Relaxed crystal structures

Ca2Nb2O7 (P21), relaxed in r2SCANh:
{"group": "P2_1", "cell": {"a": 7.661, "b": 5.475, "c": 13.403, "beta": 98.31}, "sites": [["Ca", "2a", 0.1399, 0, 0.0664], ["Ca", "2a", 0.2297, 0.4201, 0.4139], ["Ca", "2a", 0.2826, 0.9048, 0.6226], ["Ca", "2a", 0.3581, 0.4288, 0.8988], ["Nb", "2a", 0.0322, 0.4185, 0.6159], ["Nb", "2a", 0.0785, 0.9375, 0.8229], ["Nb", "2a", 0.412, 0.4419, 0.1745], ["Nb", "2a", 0.474, 0.918, 0.3822], ["O", "2a", 0.0168, 0.1, 0.6808], ["O", "2a", 0.0492, 0.6871, 0.5198], ["O", "2a", 0.0734, 0.206, 0.9045], ["O", "2a", 0.1159, 0.6126, 0.7238], ["O", "2a", 0.1351, 0.7169, 0.9265], ["O", "2a", 0.173, 0.3346, 0.1947], ["O", "2a", 0.2226, 0.9834, 0.3905], ["O", "2a", 0.2716, 0.3173, 0.5873], ["O", "2a", 0.3268, 0.0061, 0.8019], ["O", "2a", 0.367, 0.7324, 0.1148], ["O", "2a", 0.4126, 0.2379, 0.0624], ["O", "2a", 0.4281, 0.5964, 0.3215], ["O", "2a", 0.4614, 0.6855, 0.5211], ["O", "2a", 0.4971, 0.6094, 0.7268]]}

Ba3ZnNb2O9 (P-3m1), relaxed in r2SCANh:
{"group": "P-3m1", "cell": {"a": 5.775, "c": 7.095}, "sites": [["Ba", "1a", 0, 0, 0], ["Ba", "2d", "1/3", "2/3", 0.3353], ["Zn", "1b", 0, 0, 0.5], ["Nb", "2d", "1/3", "2/3", 0.8227], ["O", "3e", 0.5, 0, 0], ["O", "6i", 0.1725, 0.8275, 0.676]]}

BaTi3Nb4O17 (Cmcm), relaxed in r2SCANh:
{"group": "Cmcm", "cell": {"a": 6.621, "b": 8.967, "c": 21.122}, "sites": [["Ba", "4c", 0, 0.4764, 0.25], ["Ti", "4a", 0, 0, 0], ["Ti", "8f", 0, 0.3865, 0.5563], ["Nb", "8f", 0, 0.155, 0.6596], ["Nb", "8f", 0, 0.236, 0.1052], ["O", "4c", 0, 0.7979, 0.25], ["O", "8f", 0, 0.0483, 0.1633], ["O", "8f", 0, 0.1671, 0.5628], ["O", "8f", 0, 0.3844, 0.6396], ["O", "8f", 0, 0.3943, 0.043], ["O", "16h", 0.1947, 0.1117, 0.0505], ["O", "16h", 0.2034, 0.3182, 0.1579]]}

BaTiNb4O13 (Cmcm), relaxed in r2SCANh:
{"group": "Cmcm", "cell": {"a": 6.692, "b": 8.994, "c": 16.733}, "sites": [["Ba", "4c", 0, 0.8662, 0.25], ["Ti", "4a", 0, 0, 0], ["Nb", "8f", 0, 0.2224, 0.1354], ["Nb", "8f", 0, 0.6135, 0.0732], ["O", "4c", 0, 0.1862, 0.25], ["O", "8f", 0, 0.4342, 0.1399], ["O", "8f", 0, 0.2216, 0.0117], ["O", "8f", 0, 0.0092, 0.1119], ["O", "8e", 0.3043, 0, 0], ["O", "16h", 0.2031, 0.7086, 0.1339]]}

Ca2YNbO6 (P21/c), relaxed in r2SCANh:
{"group": "P2_1/c", "cell": {"a": 5.573, "b": 5.804, "c": 9.77, "beta": 124.68}, "sites": [["Ca", "4e", 0.2617, 0.0543, 0.7466], ["Y", "2a", 0, 0, 0], ["Nb", "2d", 0.5, 0, 0.5], ["O", "4e", 0.1539, 0.0487, 0.2668], ["O", "4e", 0.2657, 0.6835, 0.0545], ["O", "4e", 0.3874, 0.2151, 0.066]]}

Ba5Nb4O15 (P-3m1), relaxed in r2SCANh:
{"group": "P-3m1", "cell": {"a": 5.798, "c": 11.797}, "sites": [["Ba", "1a", 0, 0, 0], ["Ba", "2d", "1/3", "2/3", 0.2082], ["Ba", "2d", "1/3", "2/3", 0.5706], ["Nb", "2c", 0, 0, 0.3166], ["Nb", "2d", "1/3", "2/3", 0.8949], ["O", "3e", 0.5, 0, 0], ["O", "6i", 0.1632, 0.8368, 0.3867], ["O", "6i", 0.1699, 0.8301, 0.8085]]}

RbNb3O6(TeO3)2 (Pbcm), relaxed in r2SCANh:
{"group": "Pbcm", "cell": {"a": 4.022, "b": 14.94, "c": 17.527}, "sites": [["Rb", "4d", 0.2215, 0.0751, 0.25], ["Nb", "4d", 0.2416, 0.7936, 0.25], ["Nb", "8e", 0.2358, 0.6507, 0.0696], ["Te", "8e", 0.382, 0.0871, 0.5969], ["O", "4c", 0.7017, 0.25, 0], ["O", "4d", 0.2053, 0.2997, 0.25], ["O", "8e", 0.2084, 0.1466, 0.0681], ["O", "8e", 0.2882, 0.568, 0.5235], ["O", "8e", 0.2952, 0.7078, 0.1679], ["O", "8e", 0.2991, 0.6046, 0.6737], ["O", "8e", 0.3004, 0.5306, 0.1271]]}
